Relaxed crystal structures

HoCCl6 (P63/m), relaxed in r2SCAN+rVV10:
{"group": "P6_3/m", "cell": {"a": 9.186, "c": 6.895}, "sites": [["Ho", "2b", 0, 0, 0], ["C", "2c", "1/3", "2/3", 0.25], ["Cl", "6h", 0.1347, 0.5016, 0.25], ["Cl", "6h", 0.2467, 0.1624, 0.25]]}

HoCCl6 (P-31m), relaxed in r2SCAN+rVV10:
{"group": "P-31m", "cell": {"a": 6.678, "c": 11.747}, "sites": [["Ho", "2c", "1/3", "2/3", 0], ["Cl", "6k", 0.3588, 0, 0.127], ["C", "2e", 0, 0, 0.4326], ["Cl", "6k", 0.7493, 0, 0.3827]]}

HoCCl6 (C2/m), relaxed in r2SCAN+rVV10:
{"group": "C2/m", "cell": {"a": 6.703, "b": 11.594, "c": 11.251, "beta": 92.96}, "sites": [["Ho", "4g", 0, 0.3331, 0], ["Cl", "4i", 0.3719, 0, 0.1326], ["Cl", "8j", 0.8309, 0.1802, 0.1329], ["C", "4i", 0.8874, 0, 0.5187], ["Cl", "4i", 0.724, 0, 0.3895], ["Cl", "8j", 0.1578, 0.1251, 0.3964]]}

HoCCl6 (P-1), relaxed in r2SCAN+rVV10:
{"group": "P-1", "cell": {"a": 11.101, "b": 9.351, "c": 12.303, "alpha": 89.02, "beta": 93.76, "gamma": 66.09}, "sites": [["Ho", "2i", 0.1661, 0.2506, 0.9957], ["Ho", "2i", 0.4998, 0.2498, 0.993], ["Ho", "2i", 0.8324, 0.2513, 0.9944], ["Cl", "2i", -0.0147, 0.2618, 0.8447], ["Cl", "2i", 0.3173, 0.2609, 0.8446], ["Cl", "2i", 0.6525, 0.2601, 0.8417], ["Cl", "2i", 0.717, 0.5741, 0.9022], ["Cl", "2i", 0.0506, 0.5749, 0.8989], ["Cl", "2i", 0.385, 0.5755, 0.8995], ["Cl", "2i", 0.9307, 0.9384, 0.9005], ["Cl", "2i", 0.2635, 0.939, 0.9012], ["Cl", "2i", 0.5956, 0.9389, 0.8993], ["C", "2i", -0.012, 0.0148, 0.4359], ["Cl", "2i", 0.9245, 0.2182, 0.4024], ["Cl", "2i", 0.8735, 0.9402, 0.3858], ["Cl", "2i", 0.1408, 0.9191, 0.3769], ["C", "2i", 0.3254, 0.3383, 0.4161], ["C", "2i", 0.3291, 0.3265, 0.545], ["Cl", "2i", 0.2421, 0.5363, 0.3708], ["Cl", "2i", 0.2423, 0.2269, 0.3595], ["Cl", "2i", 0.4899, 0.2629, 0.3751], ["Cl", "2i", 0.4129, 0.1286, 0.5919], ["Cl", "2i", 0.4115, 0.4377, 0.602], ["Cl", "2i", 0.1637, 0.4018, 0.5834]]}

HoCCl6 (P-1), relaxed in r2SCAN+rVV10:
{"group": "P-1", "cell": {"a": 7.427, "b": 8.562, "c": 12.167, "alpha": 88.27, "beta": 81.28, "gamma": 90}, "sites": [["Ho", "2i", 0.877, 0.249, 0.9922], ["Ho", "2i", 0.3771, 0.2518, 0.992], ["Cl", "2i", 0.1649, 0.2569, 0.8389], ["Cl", "2i", 0.6651, 0.2567, 0.8389], ["Cl", "2i", 0.9025, 0.5744, 0.8967], ["Cl", "2i", 0.3974, 0.5715, 0.9016], ["Cl", "2i", 0.8969, 0.937, 0.9024], ["Cl", "2i", 0.4029, 0.9341, 0.8967], ["C", "2i", 0.9844, 0.0285, 0.5622], ["Cl", "2i", 0.9845, 0.2346, 0.5627], ["Cl", "2i", 0.2276, 1.0441, 0.3689], ["Cl", "2i", 0.8386, 1.0444, 0.3683], ["C", "2i", 0.4895, 0.5702, 0.5411], ["Cl", "2i", 0.5088, 0.7484, 0.4635], ["Cl", "2i", 0.7261, 0.4428, 0.3736], ["Cl", "2i", 0.3377, 0.4423, 0.3731]]}

HoCCl6 (P-1), relaxed in r2SCAN+rVV10:
{"group": "P-1", "cell": {"a": 14.978, "b": 11.146, "c": 12.438, "alpha": 84.69, "beta": 85.17, "gamma": 48.92}, "sites": [["Ho", "2i", 0.063, 0.2505, 0.9911], ["Ho", "2i", 0.313, 0.2504, 0.9936], ["Ho", "2i", 0.5624, 0.2508, 0.9926], ["Ho", "2i", 0.8131, 0.2502, 0.992], ["Cl", "2i", 0.1945, 0.2604, 0.8458], ["Cl", "2i", 0.4425, 0.2613, 0.8443], ["Cl", "2i", 0.6925, 0.261, 0.8454], ["Cl", "2i", 0.943, 0.2612, 0.8427], ["Cl", "2i", 0.1578, 0.5744, 0.9018], ["Cl", "2i", 0.4076, 0.5736, 0.9022], ["Cl", "2i", 0.6576, 0.5742, 0.9001], ["Cl", "2i", 0.9083, 0.574, 0.9011], ["Cl", "2i", 0.2243, 0.9397, 0.8999], ["Cl", "2i", 0.4733, 0.9408, 0.9018], ["Cl", "2i", 0.7241, 0.9408, 0.9018], ["Cl", "2i", 0.9735, 0.9405, 0.9022], ["C", "2i", -0.0047, 0.007, 0.4365], ["Cl", "2i", 0.9395, 0.2002, 0.3878], ["Cl", "2i", 0.8981, 0.9791, 0.4023], ["Cl", "2i", 0.137, 0.8618, 0.3771], ["C", "2i", 0.5006, 0.5154, 0.4366], ["Cl", "2i", 0.421, 0.7211, 0.4066], ["Cl", "2i", 0.4337, 0.4548, 0.3755], ["Cl", "2i", 0.6487, 0.4041, 0.3876], ["C", "2i", 0.2526, 0.2422, 0.4165], ["C", "2i", 0.2502, 0.2362, 0.5444], ["Cl", "2i", 0.1878, 0.4375, 0.3654], ["Cl", "2i", 0.1711, 0.1919, 0.3746], ["Cl", "2i", 0.4003, 0.1058, 0.3662], ["Cl", "2i", 0.318, 0.0392, 0.5949], ["Cl", "2i", 0.3286, 0.2903, 0.5874], ["Cl", "2i", 0.1016, 0.3697, 0.5924]]}

HoCCl6 (P-1), relaxed in r2SCAN+rVV10:
{"group": "P-1", "cell": {"a": 6.788, "b": 6.704, "c": 54.264, "alpha": 89.7, "beta": 90.39, "gamma": 120.45}, "sites": [["Ho", "2i", 0.3328, 0.6654, 0], ["Cl", "2i", 0.3626, -0.0007, 0.0275], ["Cl", "2i", -0.0013, 0.3515, 0.0267], ["Cl", "2i", 0.6469, 0.6475, 0.0267], ["Ho", "2i", 0.6697, 0.6633, 0.1093], ["Ho", "2i", 0.0042, 0.3326, 0.1093], ["Cl", "2i", 0.6992, -0.0027, 0.1368], ["Cl", "2i", 0.3355, 0.3492, 0.136], ["Cl", "2i", 0.9842, 0.6458, 0.136], ["Cl", "2i", 0.9743, -0.0014, 0.0817], ["Cl", "2i", 0.3383, 0.6463, 0.0825], ["Cl", "2i", 0.6901, 0.3505, 0.0825], ["Ho", "2i", 0.0051, 0.659, 0.2186], ["Ho", "2i", 0.3417, 0.3331, 0.2184], ["Cl", "2i", 0.0331, -0.0046, 0.2455], ["Cl", "2i", 0.67, 0.3584, 0.2461], ["Cl", "2i", 0.3103, 0.6345, 0.246], ["Cl", "2i", 0.3142, -0.0036, 0.1914], ["Cl", "2i", 0.6751, 0.645, 0.1916], ["Cl", "2i", 0.0251, 0.3474, 0.1917], ["C", "2i", 0.6665, 0.0868, 0.321], ["C", "2i", 0.4035, 0.9052, 0.3247], ["Cl", "2i", 0.7098, 0.3712, 0.3204], ["Cl", "2i", 0.3597, 0.6212, 0.3242], ["Cl", "2i", 0.3138, 0.9552, 0.3534], ["Cl", "2i", 0.2434, 0.9366, 0.3006], ["Cl", "2i", 0.8265, 0.0618, 0.3454], ["Cl", "2i", 0.7592, 0.0328, 0.2927], ["C", "2i", 0.6465, 0.5851, 0.409], ["C", "2i", 0.385, 0.4052, 0.414], ["Cl", "2i", 0.6908, 0.87, 0.409], ["Cl", "2i", 0.3406, 0.1205, 0.4139], ["Cl", "2i", 0.3072, 0.4615, 0.443], ["Cl", "2i", 0.2156, 0.431, 0.3906], ["Cl", "2i", 0.8162, 0.5599, 0.4323], ["Cl", "2i", 0.7241, 0.5288, 0.3799], ["C", "2i", 0.6307, 0.0901, 0.4975], ["Cl", "2i", 0.6741, 0.3746, 0.4973], ["Cl", "2i", 0.2916, 0.9679, 0.5315], ["Cl", "2i", 0.199, 0.9329, 0.4791]]}

HoCCl6 (P-1), relaxed in r2SCAN+rVV10:
{"group": "P-1", "cell": {"a": 7.456, "b": 8.54, "c": 24.036, "alpha": 83.82, "beta": 83.24, "gamma": 89.9}, "sites": [["Ho", "2i", 0.2043, 0.2136, 0.1206], ["Ho", "2i", 0.7043, 0.2135, 0.1206], ["Ho", "2i", 0.9516, 0.7129, 0.1276], ["Ho", "2i", 0.4516, 0.71, 0.1277], ["Cl", "2i", 0.9839, 0.237, 0.0425], ["Cl", "2i", 0.4839, 0.2374, 0.0425], ["Cl", "2i", 0.1721, 0.6875, 0.2053], ["Cl", "2i", 0.6724, 0.6885, 0.2053], ["Cl", "2i", 0.2199, 0.5449, 0.0737], ["Cl", "2i", 0.724, 0.5449, 0.0738], ["Cl", "2i", 0.2244, 0.9106, 0.0737], ["Cl", "2i", 0.72, 0.9107, 0.0737], ["Cl", "2i", 0.933, 0.3764, 0.1766], ["Cl", "2i", 0.4338, 0.3799, 0.174], ["Cl", "2i", 0.9344, 0.0151, 0.174], ["Cl", "2i", 0.4332, 0.0171, 0.1767], ["C", "2i", 0.8702, 0.9284, 0.4106], ["C", "2i", 0.8923, 0.8789, 0.3484], ["Cl", "2i", 0.8694, 0.1359, 0.4076], ["Cl", "2i", 0.895, 0.6718, 0.3505], ["Cl", "2i", 0.0521, 0.8527, 0.4462], ["Cl", "2i", 0.665, 0.851, 0.4479], ["Cl", "2i", 0.7098, 0.9545, 0.3133], ["Cl", "2i", 0.0975, 0.9585, 0.3116], ["C", "2i", 0.3835, 0.4637, 0.3981], ["C", "2i", 0.3866, 0.3363, 0.355], ["Cl", "2i", 0.3962, 0.6537, 0.3611], ["Cl", "2i", 0.3712, 0.1469, 0.3925], ["Cl", "2i", 0.5701, 0.4331, 0.4372], ["Cl", "2i", 0.1808, 0.4425, 0.4454], ["Cl", "2i", 0.2026, 0.3672, 0.3148], ["Cl", "2i", 0.5914, 0.3565, 0.3089]]}

HoCCl6 (P2/m), relaxed in r2SCAN+rVV10:
{"group": "P2/m", "cell": {"a": 6.085, "b": 10.483, "c": 6.913, "beta": 83.26}, "sites": [["Ho", "1a", 0, 0, 0], ["Ho", "1c", 0, 0, 0.5], ["Cl", "2m", 0.3283, 0, 0.2181], ["Cl", "4o", 0.8394, 0.1654, 0.2675], ["C", "2n", 0.4719, 0.5, 0.115], ["Cl", "2n", 0.7194, 0.5, 0.2253], ["Cl", "4o", 0.3139, 0.6377, 0.1884]]}

HoCCl6 (P21/m), relaxed in r2SCAN+rVV10:
{"group": "P2_1/m", "cell": {"a": 7.493, "b": 8.472, "c": 12.751, "beta": 98.76}, "sites": [["Ho", "2e", 0.8735, 0.25, 0.9928], ["Ho", "2e", 0.3722, 0.25, 0.9888], ["Cl", "2e", 0.0814, 0.25, 0.8447], ["Cl", "2e", 0.5891, 0.25, 0.8456], ["Cl", "4f", 0.8487, 0.5679, 0.9065], ["Cl", "4f", 0.3515, 0.5681, 0.903], ["C", "2e", 0.3202, 0.25, 0.5526], ["C", "2e", 0.1765, 0.25, 0.4479], ["Cl", "2e", 0.5395, 0.25, 0.5175], ["Cl", "2e", 0.9576, 0.25, 0.4834], ["Cl", "4f", 0.2051, 0.4201, 0.3717], ["Cl", "4f", 0.2908, 0.4206, 0.6281]]}

HoCCl6 (P-1), relaxed in r2SCAN+rVV10:
{"group": "P-1", "cell": {"a": 6.659, "b": 6.71, "c": 22.093, "alpha": 89.77, "beta": 85.85, "gamma": 61.54}, "sites": [["Ho", "2i", 0.1262, 0.0233, 0.1346], ["Ho", "2i", 0.2123, 0.3179, 0.866], ["C", "2i", 0.3476, 0.7962, 0.6062], ["C", "2i", 0.3901, 0.2832, 0.3869], ["Cl", "2i", 0.0787, 0.7207, 0.2005], ["Cl", "2i", 0.1247, 0.3485, 0.0686], ["Cl", "2i", 0.168, 0.0116, 0.9312], ["Cl", "2i", 0.1778, 0.9925, 0.6661], ["Cl", "2i", 0.2211, 0.4728, 0.4479], ["Cl", "2i", 0.2004, 0.643, 0.7982], ["Cl", "2i", 0.2715, 0.9275, 0.5358], ["Cl", "2i", 0.3105, 0.4219, 0.3175], ["Cl", "2i", 0.3006, 0.5574, 0.609], ["Cl", "2i", 0.3442, 0.0433, 0.3872], ["Cl", "2i", 0.4441, 0.9904, 0.2029], ["Cl", "2i", 0.4707, 0.7056, 0.0668]]}
